Relaxed structures from a DFT study of interstitial H in amorphous In-Ga-Zn oxide (In:Ga:Zn = 2:2:1)

They can include metastable forms and reference structures, such as a clean host or a free molecule. Learned potentials proposed many of the starting structures, and made any amorphous part.

A periodic cell (Ga28HIn28O98Zn14, charge -1), relaxed in HSE06:
169
Lattice="12.9777 0 0 0 12.9777 0 0 0 12.9777" pbc="T T T"
O 5.175 5.673 0.095
O 7.764 7.768 0.076
Ga 6.181 11.066 0.265
Zn 4.885 3.66 0.384
In 3.323 6.588 0.47
O 6.036 12.863 0.497
Zn 2.166 2.38 0.568
In 10.917 5.18 0.595
In 12.675 10.143 0.594
O 9.471 3.749 0.655
Ga 9.563 7.822 0.683
O 1.822 9.999 0.935
O 9.073 0.803 1.139
O 3.29 0.902 1.066
O 10.224 9.516 1.064
O 4.659 10.273 1.11
O 7.762 10.735 1.148
O 12.682 12.26 1.195
In 6.506 6.729 1.434
Ga 0.506 6.867 1.577
O 12.555 8.411 1.824
O 12.468 5.391 1.942
O 9.844 6.489 1.911
O 4.655 7.492 2.012
In 7.294 0.184 2.184
In 9.568 2.504 2.344
O 1.677 3.22 2.252
O 4.643 3.533 2.335
O 2.162 6.459 2.262
O 7.136 5.003 2.379
O 11.659 2.606 2.533
Ga 4.714 9.22 2.648
Zn 3.841 0.217 2.703
Ga 0.041 3.856 2.737
Ga 2.014 10.308 2.771
Zn 8.071 9.758 2.94
O 7.527 2.163 2.967
O 7.518 7.704 3.021
Ga 6.314 3.56 3.093
Ga 12.595 12.305 3.063
O 0.283 10.564 3.247
O 5.604 0.079 3.439
Ga 3.131 3.3 3.374
In 11.42 9.4 3.435
In 8.716 5.874 3.504
O 10.975 11.615 3.515
O 3.104 9.06 3.573
O 2.855 11.739 3.572
O 6.027 9.751 3.748
O 8.09 11.834 3.707
In 3.21 6.739 3.956
O 0.209 0.673 4.124
O 9.371 3.932 4.06
O 3.396 1.675 4.249
O 9.533 9.265 4.154
O 9.862 1.219 4.385
In 11.747 2.081 4.645
O 12.948 3.958 4.559
Ga 9.654 12.347 4.554
O 2.892 4.586 4.65
Zn 6.48 11.428 4.782
O 6.11 3.396 4.943
O 5.009 6.663 4.953
In 6.692 7.971 5.037
O 12.283 8.237 5.011
Zn 1.78 1.036 5.174
In 5.283 1.238 5.203
In 8.294 2.51 5.228
O 8.05 6.361 5.393
In 3.406 11.127 5.488
O 2.291 7.279 5.729
O 7.237 0.9 5.91
Zn 5.388 4.997 5.95
Ga 0.901 8.409 5.967
Zn 9.2 9.902 5.995
O 5.181 12.148 6.03
O 7.237 9.754 6.099
Ga 12.332 4.564 6.189
O 1.477 10.105 6.316
O 9.768 11.741 6.285
Ga 2.362 4.042 6.402
O 10.941 5.741 6.431
O 11.662 2.896 6.546
Ga 11.399 7.515 6.516
O 2.27 12.634 6.475
O 1.731 2.307 6.748
O 4.114 9.616 6.719
Zn 3.914 7.504 6.791
In 8.812 5.232 6.904
O 12.074 -0.001 6.961
O 8.779 3.23 7.136
O 0.894 4.982 7.135
O 9.979 8.461 7.051
O 3.929 4.456 7.224
O 5.776 7.634 7.285
O 4.864 1.595 7.362
In 0.571 11.705 7.367
O 12.973 7.742 7.481
O 6.527 4.993 7.665
In 6.612 0.315 7.802
In 6 9.725 7.804
Ga 10.396 12.67 7.879
In 12.613 1.843 8.034
In 2.996 0.951 8.073
In 2.769 9.78 8.322
In 5.384 3.392 8.432
O 8.6 0.062 8.484
O 8.499 6.435 8.546
H 9.02 10.128 8.508
Ga 6.617 6.675 8.594
In 1.141 6.415 8.667
O 2.843 7.631 8.652
Ga 9.151 8.381 8.684
O 10.781 1.294 8.873
O 6.377 11.519 8.948
O 1.072 0.476 9.012
O 0.986 10.517 9.05
O 3.421 11.984 9.02
In 8.998 2.31 9.062
O 7.361 8.646 9.148
O 6.845 2.006 9.254
O 10.741 11.438 9.323
O 4.516 9.624 9.491
O 3.029 2.366 9.711
O 12.893 3.021 9.745
In 8.476 11.369 9.823
O 10.127 3.931 10
O 10.135 7.598 9.997
O 4.955 4.314 10.215
Zn 9.397 5.719 10.22
Zn 4.05 7.853 10.248
Ga 4.864 11.381 10.232
O 1.951 5.184 10.304
O 12.841 6.765 10.335
O 5.845 7.011 10.324
In 1.765 11.94 10.373
Zn 1.307 1.954 10.473
Ga 3.256 3.92 10.671
O 5.001 0.168 10.931
Ga 11.488 3.074 10.913
Ga 11.515 11.163 10.891
Ga 11.558 7.848 11.062
In 7.095 8.612 11.233
In 6.72 1.17 11.338
O 8.706 2.092 11.347
Zn 6.077 5.357 11.346
O 8.805 9.863 11.352
O 7.984 5.169 11.476
Ga 0.579 5.509 11.501
O 0.065 11.98 11.518
O 8.145 12.569 11.521
O 12.06 9.526 11.631
O 5.931 10.33 11.603
O 3.272 11.307 11.697
O 11.257 1.5 12.031
O 12.227 4.367 12.1
O 3.532 8.197 12.105
Ga 9.559 0.638 12.321
O 1.1 1.43 12.276
Ga 8.187 3.584 12.339
O 10.519 11.869 12.365
O 3.133 3.767 12.51
O 10.794 6.988 12.514
Zn 4.138 0.127 12.627
O 6.485 2.864 12.635
Ga 12.636 0.413 12.691
Ga 3.32 9.863 12.818
O 1.24 6.536 12.867
Ga 9.218 10.672 12.959

A periodic cell (Ga28HIn28O98Zn14, charge -1), relaxed in r2SCAN:
169
Lattice="12.9777 0 0 0 12.9777 0 0 0 12.9777" pbc="T T T"
O 5.26 5.671 0.102
O 7.805 7.784 0.111
Ga 6.22 11.052 0.226
Zn 4.923 3.668 0.4
In 3.371 6.532 0.517
O 6.036 12.858 0.463
Zn 2.183 2.421 0.56
In 10.89 5.212 0.613
In 12.666 10.185 0.599
O 9.461 3.76 0.669
Ga 9.583 7.905 0.758
O 1.851 9.988 0.921
O 9.105 0.778 1.118
O 3.313 0.957 1.085
O 10.326 9.598 1.085
O 4.707 10.246 1.075
O 7.812 10.743 1.126
O 12.671 12.333 1.16
In 6.542 6.737 1.465
Ga 0.55 6.846 1.609
O 12.561 8.361 1.795
O 12.498 5.351 1.901
O 9.896 6.547 1.967
O 4.67 7.457 2.057
In 7.309 0.157 2.155
In 9.576 2.483 2.345
O 1.677 3.212 2.252
O 4.653 3.564 2.335
O 2.185 6.388 2.31
O 7.189 5 2.406
O 11.665 2.562 2.527
Ga 4.709 9.215 2.631
Zn 3.816 0.17 2.7
Ga 0.031 3.825 2.741
Ga 2.022 10.302 2.777
Zn 8.07 9.765 2.948
O 7.532 2.152 2.957
O 7.55 7.715 3.041
Ga 12.563 12.313 3.018
Ga 6.328 3.568 3.099
O 0.245 10.554 3.072
O 5.604 0.035 3.405
Ga 3.139 3.279 3.361
In 11.459 9.345 3.429
O 10.976 11.593 3.549
In 8.752 5.902 3.552
O 3.097 9.025 3.568
O 2.851 11.719 3.612
O 6.027 9.743 3.732
O 8.083 11.789 3.694
In 3.252 6.744 4.015
O 0.218 0.635 4.112
O 9.392 3.939 4.112
O 9.559 9.202 4.129
O 3.385 1.643 4.225
O 9.847 1.191 4.367
O 12.904 3.932 4.567
Ga 9.633 12.321 4.558
In 11.751 2.02 4.658
O 2.923 4.55 4.661
Zn 6.424 11.436 4.731
O 6.091 3.36 4.941
O 5.094 6.562 4.913
In 6.654 7.953 5.045
O 12.293 8.135 5.029
Zn 1.794 0.945 5.153
In 5.272 1.208 5.175
In 8.284 2.48 5.222
O 8.135 6.439 5.456
In 3.351 11.04 5.59
O 2.335 7.232 5.827
O 7.241 0.853 5.88
Zn 5.248 4.916 5.934
Zn 9.225 9.85 5.929
Ga 0.937 8.376 5.989
O 1.326 10.13 6.001
O 5.175 12.129 6.036
O 7.287 9.718 6.061
Ga 12.24 4.5 6.194
O 9.7 11.696 6.287
Ga 2.329 3.956 6.36
O 2.221 12.586 6.505
O 11.604 2.824 6.57
O 10.91 5.731 6.551
Ga 11.436 7.499 6.571
O 1.706 2.237 6.714
O 4.166 9.609 6.758
In 8.767 5.156 6.896
Zn 3.79 7.736 7.046
O 12.041 12.893 6.986
O 0.844 4.882 7.07
O 10.092 8.577 7.146
O 8.78 3.16 7.157
O 4.83 1.584 7.322
O 3.844 4.422 7.262
In 0.544 11.535 7.291
O 5.77 7.66 7.388
O 0.052 7.71 7.542
O 6.477 4.845 7.615
In 6.026 9.812 7.727
In 6.574 0.332 7.788
Ga 10.348 12.577 7.88
In 12.595 1.743 8.047
In 2.981 0.911 8.06
O 8.55 0.018 8.496
In 5.236 3.319 8.517
Ga 6.444 6.443 8.53
O 8.342 6.446 8.534
In 1.232 6.225 8.562
Ga 9.139 8.169 8.617
O 2.844 7.495 8.825
H 3.826 9.801 8.798
O 10.782 1.156 8.959
O 6.31 11.575 8.953
O 3.422 12.029 9.05
O 1.12 0.539 9.076
In 8.98 2.218 9.078
O 7.777 9.288 9.095
O 0.286 10.668 9.186
O 6.793 2.006 9.291
O 10.45 11.206 9.251
O 4.517 9.641 9.467
O 3.167 2.489 9.679
O 12.912 3.029 9.696
O 10.127 3.878 9.923
O 10.154 7.418 9.926
In 8.374 11.317 9.883
O 4.913 4.62 10.144
Zn 9.379 5.615 10.195
Ga 4.834 11.471 10.236
O 1.85 5.129 10.309
O 6.039 7.167 10.258
Zn 4.115 7.849 10.27
In 1.3 8.896 10.257
In 1.775 11.846 10.294
Zn 1.398 2.017 10.43
O 12.956 7.012 10.369
Ga 11.675 11.143 10.607
Ga 3.28 4.024 10.709
O 4.963 0.254 10.935
Ga 11.518 3.09 10.872
Ga 11.433 7.867 11.093
In 7.24 8.655 11.224
In 6.724 1.127 11.407
O 8.706 2.061 11.352
Zn 6.122 5.469 11.357
O 8.965 9.796 11.418
O 7.997 5.142 11.462
Ga 0.558 5.6 11.52
O 6.029 10.371 11.515
O 0.095 12.014 11.497
O 12.1 9.521 11.554
O 8.149 12.516 11.59
O 3.357 11.341 11.725
O 11.281 1.577 12.036
O 12.148 4.497 12.007
O 1.114 1.539 12.244
O 3.723 8.15 12.157
O 10.602 11.899 12.229
Ga 9.624 0.621 12.292
Ga 8.188 3.56 12.348
O 10.745 7.032 12.545
Zn 4.102 0.121 12.639
Ga 12.666 0.458 12.634
O 3.163 3.885 12.551
O 6.492 2.859 12.656
Ga 3.336 9.842 12.789
O 1.286 6.587 12.873
Ga 9.312 10.759 12.951

A periodic cell (Ga28HIn28O98Zn14, charge -1), relaxed in HSE06:
169
Lattice="12.9777 0 0 0 12.9777 0 0 0 12.9777" pbc="T T T"
O 5.229 5.678 0.099
O 7.812 7.767 0.097
Ga 6.24 11.057 0.219
Zn 4.912 3.669 0.397
In 3.389 6.603 0.539
O 6.049 12.85 0.484
Zn 2.176 2.377 0.565
In 10.905 5.204 0.62
In 12.68 10.165 0.596
O 9.465 3.77 0.661
Ga 9.584 7.881 0.759
O 1.854 10.007 0.937
O 9.095 0.797 1.113
O 3.29 0.906 1.097
O 10.331 9.568 1.071
O 4.714 10.268 1.074
O 7.828 10.725 1.105
O 12.655 12.295 1.155
In 6.552 6.734 1.448
Ga 0.566 6.848 1.616
O 12.589 8.373 1.814
O 12.515 5.355 1.895
O 9.896 6.524 1.964
O 4.711 7.49 2.028
In 7.309 0.185 2.152
In 9.573 2.493 2.333
O 1.679 3.213 2.254
O 4.658 3.545 2.334
O 2.211 6.434 2.32
O 7.175 5.005 2.393
O 11.654 2.583 2.528
Ga 4.726 9.233 2.623
Zn 3.817 0.169 2.727
Ga 0.036 3.828 2.74
Ga 2.032 10.3 2.798
O 7.539 2.163 2.945
Zn 8.09 9.779 2.938
O 7.565 7.706 3.025
Ga 12.569 12.307 3.017
Ga 6.33 3.568 3.093
O 0.264 10.56 3.119
O 5.616 0.072 3.415
Ga 3.142 3.285 3.359
In 8.743 5.883 3.532
O 3.118 9.014 3.545
In 11.484 9.355 3.451
O 10.985 11.595 3.548
O 2.881 11.695 3.644
O 6.053 9.751 3.716
O 8.086 11.814 3.674
In 3.251 6.761 4.039
O 0.208 0.646 4.102
O 9.375 3.931 4.089
O 9.582 9.219 4.114
O 3.39 1.655 4.234
O 9.852 1.196 4.375
Ga 9.637 12.324 4.545
In 11.746 2.033 4.641
O 12.883 3.943 4.559
O 2.915 4.563 4.65
Zn 6.395 11.474 4.672
O 6.1 3.369 4.93
O 5.106 6.58 4.891
In 6.675 7.947 5.005
O 12.299 8.152 5.052
Zn 1.786 0.961 5.157
In 5.27 1.231 5.187
In 8.29 2.487 5.218
O 8.134 6.416 5.433
In 3.35 11.068 5.635
O 2.342 7.265 5.832
O 7.229 0.893 5.892
Zn 5.278 4.938 5.927
Zn 9.223 9.835 5.925
Ga 0.934 8.387 6.018
O 5.181 12.146 6.019
O 7.292 9.652 6.073
O 1.335 10.133 6.051
Ga 12.265 4.492 6.206
O 9.689 11.689 6.268
Ga 2.351 3.963 6.358
O 10.928 5.722 6.549
O 2.207 12.599 6.516
O 11.647 2.809 6.561
Ga 11.442 7.489 6.58
O 1.734 2.251 6.702
O 4.166 9.642 6.794
In 8.779 5.176 6.892
O 12.026 12.866 7.008
O 8.799 3.187 7.14
O 0.868 4.894 7.073
Zn 3.767 7.771 7.084
O 3.876 4.413 7.239
O 10.097 8.562 7.153
O 4.829 1.576 7.337
In 0.543 11.545 7.311
O 5.732 7.656 7.423
O 6.492 4.857 7.623
O 0.053 7.688 7.552
In 6.039 9.792 7.726
In 6.566 0.32 7.778
Ga 10.321 12.554 7.872
In 2.963 0.931 8.065
In 12.553 1.713 8.064
In 5.258 3.324 8.491
Ga 6.454 6.452 8.536
O 8.35 6.456 8.525
O 8.527 12.968 8.484
In 1.222 6.215 8.587
Ga 9.15 8.176 8.631
H 3.84 9.818 8.783
O 10.733 1.148 8.927
O 2.819 7.489 8.856
O 6.296 11.563 8.934
O 1.097 0.527 9.062
In 8.972 2.229 9.058
O 7.779 9.282 9.102
O 3.406 12.058 9.066
O 0.279 10.669 9.189
O 6.806 2.01 9.266
O 10.434 11.204 9.258
O 4.507 9.658 9.471
O 3.127 2.466 9.667
O 12.875 2.994 9.699
O 10.117 3.872 9.929
O 10.157 7.417 9.937
In 8.361 11.322 9.886
O 4.909 4.579 10.134
Zn 9.366 5.612 10.198
Ga 4.826 11.483 10.227
O 1.84 5.098 10.312
O 6.044 7.163 10.269
Zn 4.127 7.873 10.274
In 1.314 8.895 10.268
In 1.762 11.842 10.29
Zn 1.366 1.995 10.436
O 12.966 7 10.393
Ga 11.673 11.126 10.597
Ga 3.277 3.987 10.695
Ga 11.501 3.087 10.887
O 4.986 0.247 10.951
Ga 11.442 7.852 11.102
In 7.234 8.661 11.229
O 8.701 2.069 11.343
In 6.726 1.154 11.376
Zn 6.101 5.452 11.354
O 8.941 9.808 11.409
O 7.981 5.136 11.456
Ga 0.573 5.586 11.536
O 6.023 10.364 11.52
O 0.08 12.008 11.482
O 12.075 9.516 11.57
O 8.127 12.54 11.564
O 3.344 11.354 11.719
O 11.261 1.563 12.031
O 12.151 4.492 12.012
O 3.697 8.184 12.159
O 10.58 11.902 12.223
Ga 9.6 0.617 12.287
O 1.074 1.52 12.254
Ga 8.189 3.561 12.343
O 3.172 3.787 12.517
Ga 12.636 0.431 12.629
O 6.491 2.866 12.638
O 10.754 7.015 12.552
Zn 4.123 0.106 12.656
Ga 3.336 9.876 12.798
O 1.312 6.559 12.891
Ga 9.332 10.732 12.949

A periodic cell (Ga28In28O98Zn14), relaxed in r2SCAN:
168
Lattice="12.9777 0 0 0 12.9777 0 0 0 12.9777" pbc="T T T"
O 5.23 5.715 0.081
O 7.79 7.824 0.114
Ga 9.281 10.788 0.051
Ga 6.231 11.14 0.221
Zn 5.027 3.713 0.434
In 3.368 6.633 0.466
O 6.052 12.944 0.492
Zn 2.175 2.293 0.595
In 10.924 5.249 0.609
In 12.738 10.161 0.62
O 9.507 3.782 0.656
Ga 9.556 7.912 0.777
O 1.881 9.983 0.91
O 3.161 0.72 1.074
O 4.704 10.327 1.059
O 12.742 12.341 1.063
O 9.13 0.85 1.156
O 10.277 9.601 1.161
O 7.793 10.83 1.181
In 6.537 6.769 1.46
Ga 0.565 6.843 1.586
O 12.552 8.342 1.746
O 12.513 5.36 1.927
O 9.89 6.559 1.981
O 4.672 7.536 2.012
In 7.351 0.178 2.191
O 1.698 3.179 2.247
O 4.739 3.491 2.32
O 2.209 6.395 2.273
In 9.595 2.56 2.383
O 7.192 5.03 2.395
O 11.681 2.644 2.611
Ga 4.732 9.293 2.615
Zn 3.909 0.142 2.668
Ga 0.09 3.861 2.78
Ga 2.022 10.348 2.76
Ga 12.549 12.332 2.918
O 7.576 2.177 3.019
Zn 8.053 9.802 2.976
O 0.222 10.562 2.978
Ga 6.38 3.595 3.136
O 7.509 7.746 3.06
Ga 3.205 3.257 3.286
In 11.384 9.37 3.328
O 5.644 0.044 3.429
O 3.103 9.062 3.513
O 10.961 11.63 3.472
In 8.72 5.976 3.575
O 2.839 11.762 3.599
O 6.056 9.821 3.706
O 8.11 11.832 3.745
In 3.3 6.807 3.932
O 0.216 0.606 4.061
O 3.433 1.647 4.186
O 9.373 4.017 4.16
O 9.537 9.226 4.155
O 9.898 1.233 4.405
O 0.126 3.952 4.631
O 3.054 4.555 4.573
Ga 9.677 12.359 4.564
In 11.821 2.021 4.677
Zn 6.485 11.449 4.827
O 12.273 8.133 4.886
Zn 1.849 0.862 5.009
O 6.087 3.409 4.968
O 5.067 6.621 4.953
In 6.599 8.056 5.09
In 5.315 1.25 5.163
In 8.333 2.509 5.263
O 8.091 6.506 5.482
In 3.428 11.054 5.524
O 2.325 7.221 5.743
Ga 0.934 8.381 5.784
O 7.274 0.895 5.899
Zn 5.232 4.95 5.925
Zn 9.195 9.9 5.947
O 1.401 10.118 5.89
Ga 2.177 3.899 6.064
O 7.272 9.796 6.119
O 5.203 12.197 6.085
Ga 12.269 4.56 6.21
O 4.43 9.498 6.283
O 9.754 11.721 6.29
O 2.282 12.581 6.423
O 10.935 5.794 6.476
Ga 11.398 7.579 6.451
O 1.683 2.201 6.578
O 11.61 2.882 6.55
In 8.821 5.211 6.857
Zn 3.835 7.797 6.864
O 0.9 4.92 7.031
O 12.079 12.858 6.998
O 10.073 8.605 7.131
O 8.761 3.232 7.198
In 0.617 11.537 7.165
O 4.842 1.683 7.285
O 3.627 4.461 7.257
O 5.748 7.662 7.423
O 0.016 7.889 7.374
O 6.356 4.874 7.625
In 6.577 0.346 7.783
In 5.926 9.829 7.773
Ga 10.367 12.58 7.897
In 2.992 0.949 7.956
In 12.591 1.755 8.011
In 2.273 5.498 8.444
O 8.574 0.035 8.504
O 8.367 6.447 8.53
Ga 6.472 6.47 8.546
In 5.26 3.312 8.554
Ga 9.161 8.186 8.628
O 2.82 7.482 8.761
O 10.795 1.183 8.918
O 1.125 0.558 8.965
O 0.758 10.454 8.995
O 6.347 11.619 8.956
O 3.452 12.166 9.005
In 8.988 2.234 9.091
In 0.973 8.446 9.099
O 7.807 9.3 9.128
O 6.791 1.995 9.313
O 10.489 11.213 9.29
O 4.565 9.705 9.377
O 3.171 2.534 9.615
O 12.941 3.06 9.653
O 10.138 3.9 9.924
O 10.206 7.465 9.93
In 8.344 11.345 9.885
Ga 4.798 11.416 10.149
O 4.877 4.623 10.157
Zn 9.425 5.655 10.205
Zn 4.197 8.078 10.21
In 1.782 11.871 10.188
O 6.061 7.177 10.269
Zn 1.404 2.002 10.355
O 1.997 5.084 10.438
O 12.975 7.177 10.426
Ga 11.555 3.143 10.848
Ga 11.444 11.217 10.831
Ga 3.369 3.872 10.878
O 4.98 0.18 10.971
Ga 11.435 7.967 11.156
In 7.26 8.699 11.218
O 8.719 2.08 11.343
Zn 6.133 5.497 11.345
O 0.021 12.113 11.262
In 6.721 1.119 11.438
Ga 0.575 5.694 11.428
O 8.014 5.179 11.451
O 9.011 9.851 11.462
O 12.08 9.622 11.616
O 6.053 10.391 11.553
O 3.25 11.264 11.603
O 8.18 12.54 11.617
O 12.167 4.589 11.941
O 11.305 1.617 12.014
O 3.59 8.213 12.053
O 1.158 1.524 12.166
Ga 9.623 0.699 12.335
Ga 8.233 3.596 12.325
O 10.583 11.963 12.365
Ga 12.696 0.468 12.541
Zn 4.062 0.11 12.597
O 6.537 2.901 12.619
O 10.722 7.069 12.555
O 3.249 3.689 12.657
Ga 3.359 9.88 12.781
O 1.3 6.554 12.864
